Relaxed structures from a DFT study of Ta (Im-3m); under a constant hydrostatic tension of 2 GPa, in shear on (112) along [-1-11]

They can include metastable forms, forms that only their symmetry keeps from distorting, and reference structures, such as a clean host or a free molecule. Many lattices were held, and may come from another functional.

The crystal (Ta), relaxed in r2SCAN with the lattice free, under a hydrostatic tension of 2 GPa:
{"group": "Im-3m", "cell": {"a": 3.314}, "sites": [["Ta", "2a", 0, 0, 0]]}

The crystal (Ta), relaxed in r2SCAN with its shear strain held at 1.4% and its other strains free, under a hydrostatic tension of 2 GPa:
{"group": "C2/m", "cell": {"a": 3.339, "b": 4.681, "c": 2.861, "beta": 125.51}, "sites": [["Ta", "2a", 0, 0, 0]]}

The crystal (Ta), relaxed in r2SCAN with its shear strain held at 3.5% and its other strains free, under a hydrostatic tension of 2 GPa:
{"group": "C2/m", "cell": {"a": 3.376, "b": 4.675, "c": 2.848, "beta": 125.9}, "sites": [["Ta", "2a", 0, 0, 0]]}

The crystal (Ta), relaxed in r2SCAN with its shear strain held at 7% and its other strains free, under a hydrostatic tension of 2 GPa:
{"group": "C2/m", "cell": {"a": 3.438, "b": 4.673, "c": 2.828, "beta": 126.64}, "sites": [["Ta", "2a", 0, 0, 0]]}

The crystal (Ta), relaxed in r2SCAN with its shear strain held at 10.5% and its other strains free, under a hydrostatic tension of 2 GPa:
{"group": "C2/m", "cell": {"a": 3.501, "b": 4.676, "c": 2.811, "beta": 127.47}, "sites": [["Ta", "2a", 0, 0, 0]]}

The crystal (Ta), relaxed in r2SCAN with its shear strain held at 14% and its other strains free, under a hydrostatic tension of 2 GPa:
{"group": "C2/m", "cell": {"a": 3.555, "b": 4.704, "c": 2.787, "beta": 128.24}, "sites": [["Ta", "2a", 0, 0, 0]]}

The crystal (Ta), relaxed in r2SCAN with its shear strain held at 17.5% and its other strains free, under a hydrostatic tension of 2 GPa:
{"group": "C2/m", "cell": {"a": 3.615, "b": 4.724, "c": 2.77, "beta": 129.14}, "sites": [["Ta", "2a", 0, 0, 0]]}

The crystal (Ta), relaxed in r2SCAN with its shear strain held at 21% and its other strains free, under a hydrostatic tension of 2 GPa:
{"group": "C2/m", "cell": {"a": 3.678, "b": 4.742, "c": 2.762, "beta": 130.21}, "sites": [["Ta", "2a", 0, 0, 0]]}

The crystal (Ta), relaxed in r2SCAN with its shear strain held at 24.5% and its other strains free, under a hydrostatic tension of 2 GPa:
{"group": "C2/m", "cell": {"a": 3.744, "b": 4.757, "c": 2.759, "beta": 131.35}, "sites": [["Ta", "2a", 0, 0, 0]]}

The crystal (Ta), relaxed in r2SCAN with its shear strain held at 18.97% and its other strains free, under a hydrostatic tension of 2 GPa:
{"group": "C2/m", "cell": {"a": 3.641, "b": 4.732, "c": 2.766, "beta": 129.59}, "sites": [["Ta", "2a", 0, 0, 0]]}

The crystal (Ta), relaxed in PBEsol with the lattice free, under a hydrostatic tension of 2 GPa:
{"group": "Im-3m", "cell": {"a": 3.291}, "sites": [["Ta", "2a", 0, 0, 0]]}

The crystal (Ta), relaxed in PBEsol with its shear strain held at 1.4% and its other strains free, under a hydrostatic tension of 2 GPa:
{"group": "C2/m", "cell": {"a": 3.315, "b": 4.65, "c": 2.84, "beta": 125.49}, "sites": [["Ta", "2a", 0, 0, 0]]}

The crystal (Ta), relaxed in PBEsol with its shear strain held at 3.5% and its other strains free, under a hydrostatic tension of 2 GPa:
{"group": "C2/m", "cell": {"a": 3.351, "b": 4.647, "c": 2.826, "beta": 125.86}, "sites": [["Ta", "2a", 0, 0, 0]]}

The crystal (Ta), relaxed in PBEsol with its shear strain held at 7% and its other strains free, under a hydrostatic tension of 2 GPa:
{"group": "C2/m", "cell": {"a": 3.411, "b": 4.647, "c": 2.803, "beta": 126.53}, "sites": [["Ta", "2a", 0, 0, 0]]}

The crystal (Ta), relaxed in PBEsol with its shear strain held at 10.5% and its other strains free, under a hydrostatic tension of 2 GPa:
{"group": "C2/m", "cell": {"a": 3.47, "b": 4.656, "c": 2.783, "beta": 127.3}, "sites": [["Ta", "2a", 0, 0, 0]]}

The crystal (Ta), relaxed in PBEsol with its shear strain held at 14% and its other strains free, under a hydrostatic tension of 2 GPa:
{"group": "C2/m", "cell": {"a": 3.527, "b": 4.678, "c": 2.763, "beta": 128.19}, "sites": [["Ta", "2a", 0, 0, 0]]}

The crystal (Ta), relaxed in PBEsol with its shear strain held at 17.5% and its other strains free, under a hydrostatic tension of 2 GPa:
{"group": "C2/m", "cell": {"a": 3.59, "b": 4.695, "c": 2.753, "beta": 129.26}, "sites": [["Ta", "2a", 0, 0, 0]]}

The crystal (Ta), relaxed in PBEsol with its shear strain held at 21% and its other strains free, under a hydrostatic tension of 2 GPa:
{"group": "C2/m", "cell": {"a": 3.653, "b": 4.716, "c": 2.749, "beta": 130.46}, "sites": [["Ta", "2a", 0, 0, 0]]}

The crystal (Ta), relaxed in PBEsol with its shear strain held at 24.5% and its other strains free, under a hydrostatic tension of 2 GPa:
{"group": "C2/m", "cell": {"a": 3.719, "b": 4.733, "c": 2.749, "beta": 131.69}, "sites": [["Ta", "2a", 0, 0, 0]]}

The crystal (Ta), relaxed in PBEsol with its shear strain held at 22.75% and its other strains free, under a hydrostatic tension of 2 GPa:
{"group": "C2/m", "cell": {"a": 3.686, "b": 4.725, "c": 2.749, "beta": 131.08}, "sites": [["Ta", "2a", 0, 0, 0]]}

The crystal (Ta), relaxed in PBEsol with its shear strain held at 19.6% and its other strains free, under a hydrostatic tension of 2 GPa:
{"group": "C2/m", "cell": {"a": 3.628, "b": 4.706, "c": 2.75, "beta": 129.97}, "sites": [["Ta", "2a", 0, 0, 0]]}

The crystal (Ta), relaxed in RPBE with the lattice free, under a hydrostatic tension of 2 GPa:
{"group": "Im-3m", "cell": {"a": 3.35}, "sites": [["Ta", "2a", 0, 0, 0]]}

The crystal (Ta), relaxed in RPBE with its shear strain held at 1.4% and its other strains free, under a hydrostatic tension of 2 GPa:
{"group": "C2/m", "cell": {"a": 3.375, "b": 4.731, "c": 2.892, "beta": 125.51}, "sites": [["Ta", "2a", 0, 0, 0]]}

The crystal (Ta), relaxed in RPBE with its shear strain held at 3.5% and its other strains free, under a hydrostatic tension of 2 GPa:
{"group": "C2/m", "cell": {"a": 3.413, "b": 4.723, "c": 2.879, "beta": 125.9}, "sites": [["Ta", "2a", 0, 0, 0]]}

The crystal (Ta), relaxed in RPBE with its shear strain held at 7% and its other strains free, under a hydrostatic tension of 2 GPa:
{"group": "C2/m", "cell": {"a": 3.477, "b": 4.717, "c": 2.861, "beta": 126.66}, "sites": [["Ta", "2a", 0, 0, 0]]}

The crystal (Ta), relaxed in RPBE with its shear strain held at 10.5% and its other strains free, under a hydrostatic tension of 2 GPa:
{"group": "C2/m", "cell": {"a": 3.543, "b": 4.714, "c": 2.846, "beta": 127.51}, "sites": [["Ta", "2a", 0, 0, 0]]}

The crystal (Ta), relaxed in RPBE with its shear strain held at 14% and its other strains free, under a hydrostatic tension of 2 GPa:
{"group": "C2/m", "cell": {"a": 3.605, "b": 4.727, "c": 2.83, "beta": 128.41}, "sites": [["Ta", "2a", 0, 0, 0]]}

The crystal (Ta), relaxed in RPBE with its shear strain held at 17.5% and its other strains free, under a hydrostatic tension of 2 GPa:
{"group": "C2/m", "cell": {"a": 3.665, "b": 4.749, "c": 2.814, "beta": 129.33}, "sites": [["Ta", "2a", 0, 0, 0]]}

The crystal (Ta), relaxed in RPBE with its shear strain held at 21% and its other strains free, under a hydrostatic tension of 2 GPa:
{"group": "C2/m", "cell": {"a": 3.729, "b": 4.768, "c": 2.806, "beta": 130.4}, "sites": [["Ta", "2a", 0, 0, 0]]}

The crystal (Ta), relaxed in RPBE with its shear strain held at 24.5% and its other strains free, under a hydrostatic tension of 2 GPa:
{"group": "C2/m", "cell": {"a": 3.796, "b": 4.782, "c": 2.804, "beta": 131.55}, "sites": [["Ta", "2a", 0, 0, 0]]}

The crystal (Ta), relaxed in RPBE with its shear strain held at 19.11% and its other strains free, under a hydrostatic tension of 2 GPa:
{"group": "C2/m", "cell": {"a": 3.695, "b": 4.757, "c": 2.81, "beta": 129.8}, "sites": [["Ta", "2a", 0, 0, 0]]}
